Relaxed structures: Pm-3m SrTiO3(110) on P21/c Ca3WO6(010)

2 cells of SrTiO3(110) on 1 of Ca3WO6(010), with [1-10] along [100]; the film is strained by +2.1% and −0.1% in the plane and −0.5% along its normal. The learned potential PET-MAD placed the film on the substrate, for up to three pairs of terminations. DFT then relaxed up to 6 Å on each side of the interface, with the rest of the substrate held and the rest of the film rigid, and the same atoms of each slab alone.

The strained slab of Pm-3m SrTiO3(110) alone (42 O, 14 Sr and 14 Ti atoms), relaxed in r2SCAN+rVV10:
70
Lattice="5.5181 0 0 -0.049 7.967 0 0 0 32" pbc="T T F"
O 1.591 0.01 6.744
O 1.567 3.993 6.744
O 5.351 2.005 7.737
O 5.327 5.988 7.737
Sr 2.759 1.992 7.754
Ti 0.186 3.973 7.807
Sr 2.735 5.976 7.753
Ti 0.161 7.957 7.807
O 3.871 0.018 8.934
O 3.846 4.001 8.934
O 1.144 0.008 9.353
O 1.12 3.99 9.353
O 2.737 2.018 10.494
Ti 2.795 3.928 10.482
O 2.712 6.001 10.493
Ti 2.77 7.912 10.482
Sr 0.015 1.976 10.551
Sr -0.009 5.96 10.55
O 4.212 0.009 11.789
O 4.187 3.993 11.789
O 1.451 0.017 11.947
O 1.427 4 11.947
Ti 0.039 0.004 13.241
O 0.026 1.996 13.241
Sr 2.786 1.996 13.241
Ti 0.014 3.987 13.241
O 0.002 5.979 13.241
Sr 2.761 5.979 13.241
O 1.418 0.004 14.614
O 4.177 0.004 14.614
O 1.394 3.987 14.614
O 4.153 3.987 14.614
Ti 2.798 0.004 15.987
Sr 0.026 1.996 15.987
O 2.786 1.996 15.987
Ti 2.773 3.987 15.987
Sr 0.002 5.979 15.987
O 2.761 5.979 15.987
O 1.418 0.004 17.36
O 4.177 0.004 17.36
O 1.394 3.987 17.36
O 4.153 3.987 17.36
Ti 0.039 0.004 18.733
O 0.026 1.996 18.733
Sr 2.786 1.996 18.733
Ti 0.014 3.987 18.733
O 0.002 5.979 18.733
Sr 2.761 5.979 18.733
O 1.418 0.004 20.105
O 4.177 0.004 20.105
O 1.394 3.987 20.105
O 4.153 3.987 20.105
Sr 0.054 1.989 21.436
Sr 0.03 5.973 21.436
O 2.776 1.999 21.477
Ti 2.827 3.979 21.491
O 2.752 5.983 21.477
Ti 2.803 7.963 21.491
O 1.211 0.004 22.673
O 1.187 3.987 22.673
O 3.946 0.01 23.005
O 3.921 3.993 23.005
Ti 0.28 0.003 24.213
Sr 2.825 1.999 24.208
Ti 0.255 3.986 24.213
Sr 2.8 5.983 24.208
O 5.393 1.997 24.296
O 5.369 5.981 24.296
O 1.668 0.007 25.264
O 1.644 3.991 25.264

The interface (21 Ca, 84 O, 14 Sr, 14 Ti and 7 W atoms), relaxed in r2SCAN+rVV10:
140
Lattice="5.5181 0 0 -0.049 7.967 0 0 0 53.76" pbc="T T F"
O 3.749 7.2 7.268
O 1.146 0.306 7.788
O 3.401 1.782 8.411
W 2.743 7.961 8.527
Ca -0.034 6.349 8.551
Ca 2.848 3.916 8.857
O 2.144 6.034 8.961
Ca 0.05 1.694 9.248
O 4.231 7.63 9.845
O 4.71 4.478 9.874
O 1.778 0.382 10.358
O 1.512 3.42 10.538
Ca 2.775 6.134 11.181
O 4.821 2.172 11.377
W 5.488 3.963 11.611
Ca 5.458 7.935 11.678
Ca 2.615 1.905 11.915
O 0.619 5.74 11.895
O 3.917 4.434 12.546
O 3.631 7.401 12.911
O 0.896 3.417 13.213
O 1.186 0.404 13.499
O 3.387 1.795 14.204
Ca 5.389 6.024 14.167
W 2.759 0 14.515
Ca 2.735 3.983 14.515
O 2.082 6.172 14.826
Ca 0.08 1.944 14.863
O 4.283 7.563 15.531
O 4.573 4.55 15.817
O 1.838 0.566 16.119
O 1.548 3.579 16.405
O 4.866 2.189 17.109
Ca 2.815 5.927 17.073
Ca 0 0 17.421
W -0.025 3.983 17.421
O 0.604 5.778 17.732
Ca 2.654 2.04 17.768
O 3.921 4.388 18.436
O 3.631 7.401 18.722
O 0.896 3.417 19.024
O 1.186 0.404 19.311
O 3.387 1.795 20.015
Ca 5.389 6.024 19.979
W 2.759 0 20.326
Ca 2.735 3.983 20.326
O 2.082 6.172 20.637
Ca 0.08 1.944 20.674
O 4.283 7.563 21.342
O 4.573 4.55 21.628
O 1.826 0.589 21.902
O 1.572 3.663 22.205
Ca 2.802 5.828 22.87
O 4.99 2.19 22.954
Ca 5.465 7.938 23.193
W -0.012 4.025 23.27
Ca 2.685 2.144 23.415
O 0.598 5.81 23.491
O 3.962 4.327 24.305
O 3.636 7.138 24.555
O 1.004 3.586 24.884
O 1.3 0.202 25.006
O 3.477 1.753 25.41
Ca 0.085 6.11 25.796
W 2.932 0.052 26.043
Ca 0.136 1.813 26.089
Ca 3.048 3.735 26.495
O 4.532 7.851 26.833
O 2.076 6.573 27.079
O 1.967 1.335 27.419
O 4.51 5.358 27.651
O 4.461 2.357 27.902
O 2.526 4.053 28.722
Ti 3.169 5.799 28.853
Ti 3.114 1.741 29
Sr 0.353 7.857 28.982
O 3.277 7.888 29.243
Sr 0.21 3.872 29.251
O 1.535 1.872 30.245
O 1.477 6.009 30.257
O 4.261 5.661 30.36
O 4.273 2.121 30.529
Ti 0.253 1.838 31.731
Ti 0.284 5.843 31.712
O 0.1 7.916 31.683
O 0.361 3.942 31.81
Sr 2.999 3.883 31.789
Sr 2.997 7.836 31.751
O 1.7 1.864 33.048
O 4.354 5.899 33.091
O 1.608 5.972 33.077
O 4.473 1.944 33.18
Ti 3.032 1.915 34.471
Sr 0.261 3.907 34.471
O 3.02 3.907 34.471
Ti 3.008 5.899 34.471
Sr 0.236 7.89 34.471
O 2.995 7.89 34.471
O 1.653 1.915 35.844
O 4.412 1.915 35.844
O 1.628 5.899 35.844
O 4.387 5.899 35.844
Ti 0.273 1.915 37.217
O 0.261 3.907 37.217
Sr 3.02 3.907 37.217
Ti 0.249 5.899 37.217
O 0.236 7.89 37.217
Sr 2.995 7.89 37.217
O 1.653 1.915 38.59
O 4.412 1.915 38.59
O 1.628 5.899 38.59
O 4.387 5.899 38.59
Ti 3.032 1.915 39.962
Sr 0.261 3.907 39.962
O 3.02 3.907 39.962
Ti 3.008 5.899 39.962
Sr 0.236 7.89 39.962
O 2.995 7.89 39.962
O 1.653 1.915 41.335
O 4.412 1.915 41.335
O 1.628 5.899 41.335
O 4.387 5.899 41.335
Ti 0.327 1.907 42.721
O 0.251 3.91 42.707
Sr 3.048 3.9 42.666
Ti 0.302 5.89 42.721
O 0.227 7.894 42.707
Sr 3.023 7.884 42.666
O 4.205 1.915 43.903
O 4.18 5.899 43.903
O 1.421 1.921 44.234
O 1.397 5.904 44.234
Ti 3.273 1.914 45.443
Sr 0.3 3.91 45.438
Ti 3.248 5.897 45.443
Sr 0.276 7.894 45.438
O 2.869 3.908 45.526
O 2.844 7.891 45.526
O 4.662 1.919 46.494
O 4.637 5.902 46.494
